Relaxed point defects in LaGaTe2 (R-3m)

Each is one defect in a periodic cell, named by the atoms that it adds and removes. Nearby atoms may have rearranged, and its site needn't be the most stable one. Unless it was free, the lattice is the bulk crystal's, which may come from another functional.

Ga in place of one Te atom (Ga13La12Te23, charge -3), loosely relaxed in r2SCAN:
48
Lattice="-9.1799 2.65 -7.6197 -2.295 -9.2751 -7.6197 -11.4749 1.325 7.6197" pbc="T T T"
La -11.469 -6.621 -15.216
Ga -11.455 -4.331 -10.894
Te -6.918 -6.622 -9.49
Te -13.749 -2.659 -9.533
Te -9.199 -2.675 -9.495
Ga -11.471 -6.617 -9.301
La -13.651 -5.362 -7.683
La -9.308 -5.371 -7.682
La -18.338 -5.304 -7.657
La -4.614 -5.301 -7.643
La -11.482 -1.334 -7.643
Te -4.616 -7.939 -5.829
Te -20.617 -3.951 -5.849
Te -16.061 -3.969 -5.793
Te -6.89 -3.977 -5.776
Te -13.82 -0.035 -5.83
Te -9.182 -0.03 -5.831
Te -9.134 -7.982 -5.711
Te -11.479 -3.921 -5.706
Ga -18.358 -2.643 -3.955
Ga -16.098 -6.665 -3.895
Ga -11.48 -6.631 -3.86
Ga -6.824 -6.647 -3.896
Ga -4.625 -2.665 -3.896
Ga -13.762 -2.617 -3.887
Ga -9.172 -2.58 -3.898
Ga -16.031 1.319 -3.886
Ga -11.145 1.521 -3.305
Ga -7.181 1.523 -3.273
Te -13.778 -5.302 -1.883
Te -9.195 -5.307 -1.914
Te -16.077 -1.331 -1.908
Te -11.426 -1.297 -1.923
Te -6.883 -1.296 -1.911
Te -2.287 -1.313 -1.874
Te -18.366 2.647 -1.88
Te -13.726 2.686 -1.919
La -6.899 -3.981 -0.059
La -13.75 0.01 -0.084
La -9.175 0.136 -0.067
La -11.469 -3.951 -0.041
La -18.371 -0.019 -0.025
La -4.604 -0.001 -0.019
Te -9.174 -2.652 1.823
Te -13.77 -2.611 1.77
Te -16.027 1.305 1.769
Te -11.516 1.297 1.886
Ga -11.531 -1.335 3.721

Ga in place of one Te atom (Ga13La12Te23, charge +2, atomic moments summing to 0.4 μB), loosely relaxed in r2SCAN:
48
Lattice="-9.1799 2.65 -7.6197 -2.295 -9.2751 -7.6197 -11.4749 1.325 7.6197" pbc="T T T"
Ga -9.426 -5.812 -10.758
Ga -11.918 -4.173 -10.778
Ga -11.674 -6.633 -9.74
Te -9.367 -2.917 -9.687
Te -6.922 -6.576 -9.591
Te -13.845 -2.642 -9.535
La -18.297 -5.386 -7.68
La -13.809 -5.308 -7.57
La -11.473 -1.355 -7.63
La -16.073 -1.309 -7.567
La -9.205 2.589 -7.615
La -9.132 -5.309 -7.495
Te -9.22 -7.997 -5.829
Te -4.631 -7.964 -5.809
Te -11.485 -4.017 -5.776
Te -6.861 -3.974 -5.805
Te -9.18 -0.088 -5.812
Te -20.546 -4.027 -5.74
Te -16.047 -4.021 -5.735
Te -13.658 0.031 -5.706
Ga -16.036 -6.742 -3.914
Ga -6.916 -6.688 -3.885
Ga -18.129 -2.574 -3.897
Ga -4.559 -2.548 -3.915
Ga -11.261 1.201 -3.887
Ga -11.478 -6.643 -3.765
Ga -13.721 -2.708 -3.809
Ga -9.114 -2.691 -3.774
Ga -16.041 1.329 -3.804
Te -11.419 -1.353 -1.957
Te -13.739 -5.346 -1.858
Te -6.883 -1.391 -1.873
Te -2.294 -1.362 -1.884
Te -16.054 -1.332 -1.918
Te -18.364 2.642 -1.869
Te -13.674 2.64 -1.926
Te -9.162 -5.326 -1.82
La -9.15 -0.077 -0.06
La -13.729 -0.026 -0.067
La -4.606 -0.024 -0.074
La -16.027 -3.981 -0.024
La -11.476 -3.981 -0.012
La -18.333 -0.003 -0.043
Te -13.756 -2.66 1.838
Te -16.033 1.249 1.787
Te -11.428 1.285 1.821
Te -9.19 -2.616 1.86
Ga -11.55 -1.287 3.7

Ga in place of one Te atom (Ga13La12Te23, charge -2, atomic moments summing to 0.5 μB), relaxed in r2SCAN:
48
Lattice="-9.1799 2.65 -7.6197 -2.295 -9.2751 -7.6197 -11.4749 1.325 7.6197" pbc="T T T"
La -11.472 -6.621 -15.214
Ga -11.446 -4.336 -10.859
Te -6.925 -6.641 -9.51
Te -13.727 -2.664 -9.535
Te -9.22 -2.669 -9.516
Ga -11.458 -6.62 -9.329
La -18.35 -5.298 -7.667
La -13.698 -5.34 -7.665
La -9.258 -5.343 -7.665
La -11.471 -1.328 -7.628
Te -4.614 -7.931 -5.819
Te -16.058 -3.963 -5.819
Te -6.887 -3.976 -5.803
Te -20.616 -3.947 -5.846
Te -13.821 -0.034 -5.817
Te -9.179 -0.031 -5.821
Te -9.16 -7.969 -5.727
Te -11.479 -3.95 -5.725
Ga -18.379 -2.659 -3.958
Ga -16.094 -6.672 -3.89
Ga -6.822 -6.647 -3.902
Ga -13.782 -2.626 -3.887
Ga -9.169 -2.577 -3.902
Ga -4.582 -2.64 -3.921
Ga -16.052 1.304 -3.885
Ga -11.481 -6.626 -3.818
Ga -7.171 1.521 -3.257
Ga -11.134 1.521 -3.244
Te -13.775 -5.309 -1.89
Te -9.189 -5.303 -1.919
Te -16.08 -1.328 -1.905
Te -11.448 -1.278 -1.933
Te -6.877 -1.27 -1.911
Te -2.292 -1.317 -1.877
Te -18.373 2.658 -1.89
Te -13.72 2.655 -1.931
La -11.47 -3.964 -0.05
La -6.893 -3.976 -0.076
La -13.756 0.004 -0.064
La -16.082 -3.985 -0.037
La -18.382 -0.004 -0.037
La -4.59 0.007 -0.004
La -9.181 0.082 -0.043
Te -9.169 -2.652 1.802
Te -13.773 -2.625 1.78
Te -16.041 1.307 1.776
Te -11.504 1.309 1.878
Ga -11.533 -1.324 3.727

Te in place of one La atom (Ga12La11Te25, charge -1), loosely relaxed in r2SCAN:
48
Lattice="-9.1799 2.65 -7.6197 -2.295 -9.2751 -7.6197 -11.4749 1.325 7.6197" pbc="T T T"
Ga -11.468 -4.052 -11.532
Te -11.481 -6.598 -9.458
Te -6.869 -6.578 -9.479
Te -9.19 -2.745 -9.541
Te -13.771 -2.588 -9.466
Te -9.181 1.295 -7.898
La -11.363 -1.253 -7.679
La -9.178 -5.286 -7.608
La -4.564 -5.309 -7.596
La -18.407 -5.247 -7.608
La -13.762 -5.246 -7.601
La -16.047 -1.282 -7.58
Te -9.186 -7.939 -5.758
Te -16.071 -3.959 -5.765
Te -11.452 -3.928 -5.752
Te -13.716 0.066 -5.769
Te -4.693 -7.879 -5.709
Te -20.552 -3.915 -5.685
Te -6.894 -3.933 -5.738
Te -9.168 -0.226 -5.425
Ga -6.825 -6.678 -3.958
Ga -18.426 -2.694 -3.942
Ga -16.031 -6.507 -3.767
Ga -11.549 -6.474 -3.786
Ga -11.535 1.484 -3.79
Ga -6.808 1.462 -3.832
Ga -9.215 -2.78 -3.73
Ga -4.707 -2.734 -3.697
Ga -15.993 1.182 -3.746
Ga -13.741 -2.685 -3.617
Te -2.588 -1.409 -2.101
Te -18.045 2.529 -2.114
Te -13.776 -5.168 -1.903
Te -6.909 -1.319 -1.853
Te -9.205 -5.196 -1.837
Te -16.027 -1.278 -1.83
Te -11.493 -1.301 -1.813
Te -13.735 2.664 -1.838
La -18.438 0.052 -0.069
La -11.533 -3.995 0.035
La -9.18 0.018 0.017
La -4.569 0.057 0.023
La -13.78 0.043 0.059
Te -16.132 1.374 1.837
Te -13.794 -2.625 1.923
Te -9.173 -2.629 1.899
Te -11.46 1.368 1.885
Ga -11.484 -1.392 3.746

Te in place of one La atom (Ga12La11Te25, charge -3), loosely relaxed in r2SCAN:
48
Lattice="-9.1799 2.65 -7.6197 -2.295 -9.2751 -7.6197 -11.4749 1.325 7.6197" pbc="T T T"
Ga -11.525 -3.97 -11.546
Te -6.863 -6.581 -9.558
Te -11.538 -6.621 -9.513
Te -13.713 -2.593 -9.451
Te -9.168 -2.643 -9.548
La -9.21 -5.29 -7.741
La -18.446 -5.266 -7.64
La -13.78 -5.239 -7.631
La -11.292 -1.117 -7.622
La -7.037 -1.138 -7.589
Te -9.136 1.228 -7.255
Te -6.987 -4.021 -5.861
Te -13.675 0.069 -5.856
Te -9.172 -7.917 -5.838
Te -11.443 -3.977 -5.823
Te -16.074 -3.939 -5.813
Te -4.712 -7.817 -5.701
Te -20.51 -3.84 -5.662
Te -9.175 -0.596 -5.114
Ga -6.837 -6.634 -4.036
Ga -9.21 -3.221 -3.996
Ga -18.384 -2.603 -3.979
Ga -6.848 1.409 -3.873
Ga -11.491 -6.66 -3.782
Ga -11.576 1.362 -3.772
Ga -16.034 -6.596 -3.704
Ga -4.68 -2.615 -3.703
Ga -15.961 1.368 -3.731
Ga -13.811 -2.64 -3.586
Te -2.577 -1.334 -2.182
Te -18.054 2.619 -2.157
Te -13.782 -5.153 -1.911
Te -9.211 -5.246 -1.826
Te -11.548 -1.278 -1.794
Te -6.87 -1.3 -1.835
Te -16.059 -1.237 -1.752
Te -13.748 2.655 -1.827
La -4.497 0.047 -0.062
La -16.055 -3.972 -0.018
La -11.533 -3.979 0.034
La -6.826 -3.93 0.005
La -9.174 0.006 -0.023
La -13.799 0.04 0.086
Te -9.156 -2.615 1.829
Te -13.807 -2.643 1.9
Te -16.118 1.411 1.875
Te -11.433 1.372 1.859
Ga -11.451 -1.248 3.896

Te in place of one La atom (Ga12La11Te25, charge -5), relaxed in r2SCAN:
48
Lattice="-9.1799 2.65 -7.6197 -2.295 -9.2751 -7.6197 -11.4749 1.325 7.6197" pbc="T T T"
Ga -11.524 -4.002 -11.583
Te -9.172 -2.683 -9.605
Te -11.529 -6.686 -9.486
Te -6.892 -6.594 -9.541
Te -13.746 -2.611 -9.474
Te -9.188 1.37 -8.114
La -9.236 -5.265 -7.73
La -11.246 -1.012 -7.715
La -18.333 -5.309 -7.573
La -13.73 -5.229 -7.613
La -16.019 -1.336 -7.571
Te -6.996 -3.987 -5.954
Te -11.449 -3.898 -5.858
Te -13.627 0.036 -5.907
Te -9.181 -7.894 -5.817
Te -4.734 -7.855 -5.732
Te -15.996 -3.955 -5.726
Te -20.538 -3.956 -5.638
Te -9.171 -0.479 -5.216
Ga -6.823 -6.555 -4.062
Ga -18.423 -2.637 -3.946
Ga -11.407 1.241 -3.882
Ga -7.007 1.281 -3.93
Ga -9.214 -2.906 -3.833
Ga -4.988 -2.663 -3.752
Ga -16.062 -6.644 -3.651
Ga -11.381 -6.597 -3.682
Ga -15.665 1.316 -3.672
Ga -13.754 -2.672 -3.58
Te -2.954 -1.38 -2.305
Te -17.682 2.629 -2.233
Te -13.759 -5.152 -1.892
Te -7.011 -1.351 -1.794
Te -16.02 -1.224 -1.751
Te -13.65 2.602 -1.754
Te -9.203 -5.335 -1.668
Te -11.502 -1.339 -1.73
La -4.576 0.043 -0.069
La -18.585 0.341 -0.073
La -16.087 -3.976 -0.041
La -11.516 -4.045 0.114
La -9.202 -0.018 0.092
La -13.766 -0.011 0.154
Te -13.861 -2.711 1.898
Te -9.137 -2.676 1.87
Te -16.167 1.32 1.877
Te -11.447 1.423 1.901
Ga -11.484 -0.865 4.421

Te in place of one La atom (Ga12La11Te25, charge -2, atomic moments summing to 0.6 μB), loosely relaxed in r2SCAN:
48
Lattice="-9.1799 2.65 -7.6197 -2.295 -9.2751 -7.6197 -11.4749 1.325 7.6197" pbc="T T T"
Ga -11.484 -4.021 -11.534
Te -9.181 -2.695 -9.557
Te -11.503 -6.604 -9.487
Te -6.868 -6.57 -9.524
Te -13.753 -2.584 -9.464
La -9.191 -5.276 -7.662
La -11.332 -1.181 -7.665
La -7.012 -1.189 -7.661
La -18.419 -5.26 -7.629
La -13.765 -5.233 -7.618
La -16.03 -1.284 -7.579
Te -9.175 1.243 -7.53
Te -9.171 -7.931 -5.802
Te -16.071 -3.961 -5.785
Te -6.942 -3.961 -5.801
Te -11.454 -3.943 -5.776
Te -13.685 0.079 -5.822
Te -4.704 -7.851 -5.718
Te -20.528 -3.891 -5.672
Te -9.17 -0.43 -5.259
Ga -6.82 -6.643 -4.012
Ga -18.405 -2.659 -3.953
Ga -6.815 1.442 -3.859
Ga -11.527 -6.556 -3.79
Ga -9.207 -2.978 -3.775
Ga -11.554 1.448 -3.796
Ga -16.042 -6.566 -3.737
Ga -4.71 -2.675 -3.678
Ga -15.965 1.271 -3.698
Ga -13.768 -2.674 -3.605
Te -2.609 -1.382 -2.168
Te -18.021 2.565 -2.162
Te -13.78 -5.167 -1.903
Te -6.905 -1.33 -1.86
Te -9.206 -5.222 -1.83
Te -11.508 -1.305 -1.814
Te -16.046 -1.248 -1.8
Te -13.733 2.654 -1.842
La -16.057 -3.966 0.001
La -11.535 -3.991 0.041
La -9.176 0.01 -0.003
La -4.535 0.056 -0.042
La -13.781 0.033 0.066
Te -16.125 1.387 1.842
Te -13.801 -2.634 1.911
Te -9.172 -2.62 1.874
Te -11.448 1.374 1.865
Ga -11.476 -1.316 3.824

Te in place of one La atom (Ga12La11Te25, charge -4, atomic moments summing to 0.6 μB), loosely relaxed in r2SCAN:
48
Lattice="-9.1799 2.65 -7.6197 -2.295 -9.2751 -7.6197 -11.4749 1.325 7.6197" pbc="T T T"
Ga -11.538 -3.989 -11.6
Te -6.901 -6.596 -9.554
Te -9.171 -2.675 -9.592
Te -11.531 -6.669 -9.493
Te -13.741 -2.613 -9.476
Te -9.17 1.295 -7.782
La -9.221 -5.276 -7.731
La -11.288 -1.085 -7.696
La -18.361 -5.278 -7.598
La -13.753 -5.235 -7.615
La -16.024 -1.313 -7.607
Te -6.989 -4 -5.913
Te -13.654 0.042 -5.896
Te -9.181 -7.894 -5.822
Te -16.023 -3.938 -5.76
Te -11.448 -3.929 -5.834
Te -4.728 -7.847 -5.727
Te -20.524 -3.909 -5.656
Te -9.174 -0.542 -5.253
Ga -6.821 -6.588 -4.048
Ga -18.406 -2.618 -3.978
Ga -9.196 -3.006 -3.9
Ga -6.928 1.338 -3.895
Ga -4.863 -2.659 -3.759
Ga -11.491 1.287 -3.796
Ga -16.058 -6.602 -3.691
Ga -11.416 -6.596 -3.741
Ga -15.757 1.31 -3.699
Ga -13.773 -2.671 -3.593
Te -2.846 -1.345 -2.251
Te -17.78 2.635 -2.209
Te -13.768 -5.165 -1.904
Te -11.519 -1.315 -1.766
Te -6.972 -1.323 -1.831
Te -16.023 -1.229 -1.763
Te -13.679 2.61 -1.79
Te -9.22 -5.286 -1.747
La -4.563 0.053 -0.058
La -16.076 -3.977 -0.042
La -18.53 0.25 -0.049
La -11.524 -4.017 0.081
La -13.774 0.003 0.133
La -9.199 -0.017 0.061
Te -13.847 -2.688 1.899
Te -9.144 -2.666 1.856
Te -16.138 1.36 1.868
Te -11.447 1.401 1.897
Ga -11.464 -0.935 4.494

Te in place of one Ga atom (Ga11La12Te25, charge +1), relaxed in r2SCAN:
48
Lattice="-9.1799 2.65 -7.6197 -2.295 -9.2751 -7.6197 -11.4749 1.325 7.6197" pbc="T T T"
Ga -11.482 -3.969 -11.365
Te -6.638 -6.771 -9.711
Te -11.475 -6.562 -9.462
Te -9.196 -2.668 -9.528
Te -13.693 -2.748 -9.437
La -6.929 -1.375 -7.653
La -18.292 -5.284 -7.602
La -9.208 -5.269 -7.604
La -4.559 -5.32 -7.56
La -11.451 -1.328 -7.628
La -22.828 -5.332 -7.521
La -13.719 -5.364 -7.359
Te -9.055 -7.933 -5.794
Te -20.58 -3.92 -5.769
Te -11.323 -3.821 -5.753
Te -4.53 -7.974 -5.744
Te -6.878 -4.035 -5.749
Te -16.058 -3.753 -5.746
Te -13.715 0.008 -5.735
Te -9.171 -0.018 -5.729
Te -12.431 -7.554 -5.201
Ga -4.627 -2.713 -3.956
Ga -18.285 -2.548 -3.986
Ga -13.789 -2.551 -3.919
Ga -6.925 1.263 -3.937
Ga -9.163 -2.699 -3.789
Ga -16.009 1.431 -3.779
Ga -11.44 1.367 -3.781
Ga -6.845 -6.639 -3.7
Ga -15.89 -6.709 -2.811
Te -13.799 -5.372 -1.937
Te -9.136 -5.304 -1.87
Te -16.107 -1.39 -1.893
Te -6.741 -1.27 -1.927
Te -2.193 -1.267 -1.869
Te -11.459 -1.256 -1.805
Te -18.284 2.609 -1.787
Te -13.682 2.647 -1.805
La -6.814 -3.957 -0.091
La -13.905 -0.08 -0.083
La -9.038 -0.003 -0.113
La -11.394 -3.952 -0.04
La -4.531 -0.032 0.054
Te -13.733 -2.683 1.806
Te -9.133 -2.63 1.787
Te -16.241 1.277 1.852
Te -12.91 1.764 2.331
Ga -11.141 -1.256 3.81

Te in place of one Ga atom (Ga11La12Te25, charge -3), loosely relaxed in r2SCAN:
48
Lattice="-9.1799 2.65 -7.6197 -2.295 -9.2751 -7.6197 -11.4749 1.325 7.6197" pbc="T T T"
Ga -11.417 -3.948 -11.435
Te -11.437 -6.596 -9.544
Te -13.731 -2.618 -9.546
Te -6.969 -6.573 -9.433
Te -9.183 -2.752 -9.44
La -13.757 -5.279 -7.709
La -11.428 -1.301 -7.667
La -18.267 -5.319 -7.514
La -9.254 -5.342 -7.531
La -4.719 -5.284 -7.401
La -6.934 -1.446 -7.416
Te -4.493 -8.064 -5.839
Te -9.155 -8.049 -5.774
Te -20.672 -3.996 -5.814
Te -15.93 -3.912 -5.78
Te -11.539 -3.916 -5.758
Te -13.69 0.04 -5.796
Te -9.219 0.122 -5.831
Te -7.048 -4.066 -5.572
Ga -11.441 1.348 -3.987
Ga -16.052 1.407 -3.879
Ga -15.348 -6.627 -3.823
Ga -13.699 -2.689 -3.847
Ga -9.283 -2.728 -3.773
Ga -4.435 -2.563 -3.845
Ga -6.83 1.353 -3.844
Ga -7.02 -6.658 -3.729
Ga -18.438 -2.71 -3.614
Te -12.625 -7.29 -3.335
Te -11.454 -1.367 -1.926
Te -6.826 -1.315 -1.932
Te -2.326 -1.344 -1.939
Te -13.784 2.694 -1.916
Te -9.147 -5.277 -1.77
Te -16.33 -1.486 -1.839
Te -13.903 -4.738 -1.573
Te -17.93 2.266 -1.593
La -13.577 -7.84 -0.406
La -13.964 -0.116 -0.255
La -9.144 -0.01 -0.119
La -4.539 0.018 -0.052
La -6.82 -3.947 -0.032
La -11.447 -3.888 0.114
Te -11.665 1.186 1.269
Te -9.046 -2.564 1.835
Te -13.818 -2.561 1.902
Te -16.012 1.235 1.897
Ga -11.151 -0.691 3.77

Te in place of one Ga atom (Ga11La12Te25, charge -2, atomic moments summing to 0.6 μB), loosely relaxed in r2SCAN:
48
Lattice="-9.1799 2.65 -7.6197 -2.295 -9.2751 -7.6197 -11.4749 1.325 7.6197" pbc="T T T"
Ga -11.431 -3.956 -11.446
Te -11.433 -6.596 -9.542
Te -9.17 -2.728 -9.459
Te -13.739 -2.604 -9.542
Te -6.948 -6.574 -9.45
La -13.752 -5.262 -7.721
La -11.428 -1.316 -7.667
La -18.285 -5.301 -7.56
La -9.24 -5.334 -7.542
La -6.92 -1.434 -7.454
La -4.701 -5.281 -7.441
Te -9.17 -8.037 -5.763
Te -4.524 -8.039 -5.805
Te -20.649 -3.983 -5.799
Te -15.953 -3.946 -5.779
Te -11.541 -3.925 -5.763
Te -13.682 0.043 -5.791
Te -9.215 0.083 -5.806
Te -7.017 -4.053 -5.598
Ga -15.467 -6.735 -3.865
Ga -13.712 -2.647 -3.907
Ga -4.468 -2.581 -3.852
Ga -11.437 1.345 -3.943
Ga -16.03 1.377 -3.917
Ga -9.253 -2.712 -3.775
Ga -6.843 1.347 -3.837
Ga -6.982 -6.65 -3.748
Ga -18.418 -2.692 -3.634
Te -12.557 -7.238 -3.093
Te -11.446 -1.358 -1.923
Te -6.827 -1.321 -1.928
Te -2.32 -1.339 -1.935
Te -13.776 2.69 -1.92
Te -9.12 -5.261 -1.786
Te -16.287 -1.461 -1.842
Te -13.915 -4.782 -1.668
Te -17.981 2.268 -1.68
La -13.626 -7.872 -0.251
La -13.92 -0.092 -0.234
La -9.133 -0.008 -0.11
La -6.824 -3.94 -0.012
La -4.558 0.029 -0.045
La -11.434 -3.916 0.07
Te -11.627 1.224 1.377
Te -9.09 -2.571 1.841
Te -13.779 -2.573 1.876
Te -15.999 1.27 1.875
Ga -11.272 -0.759 3.758
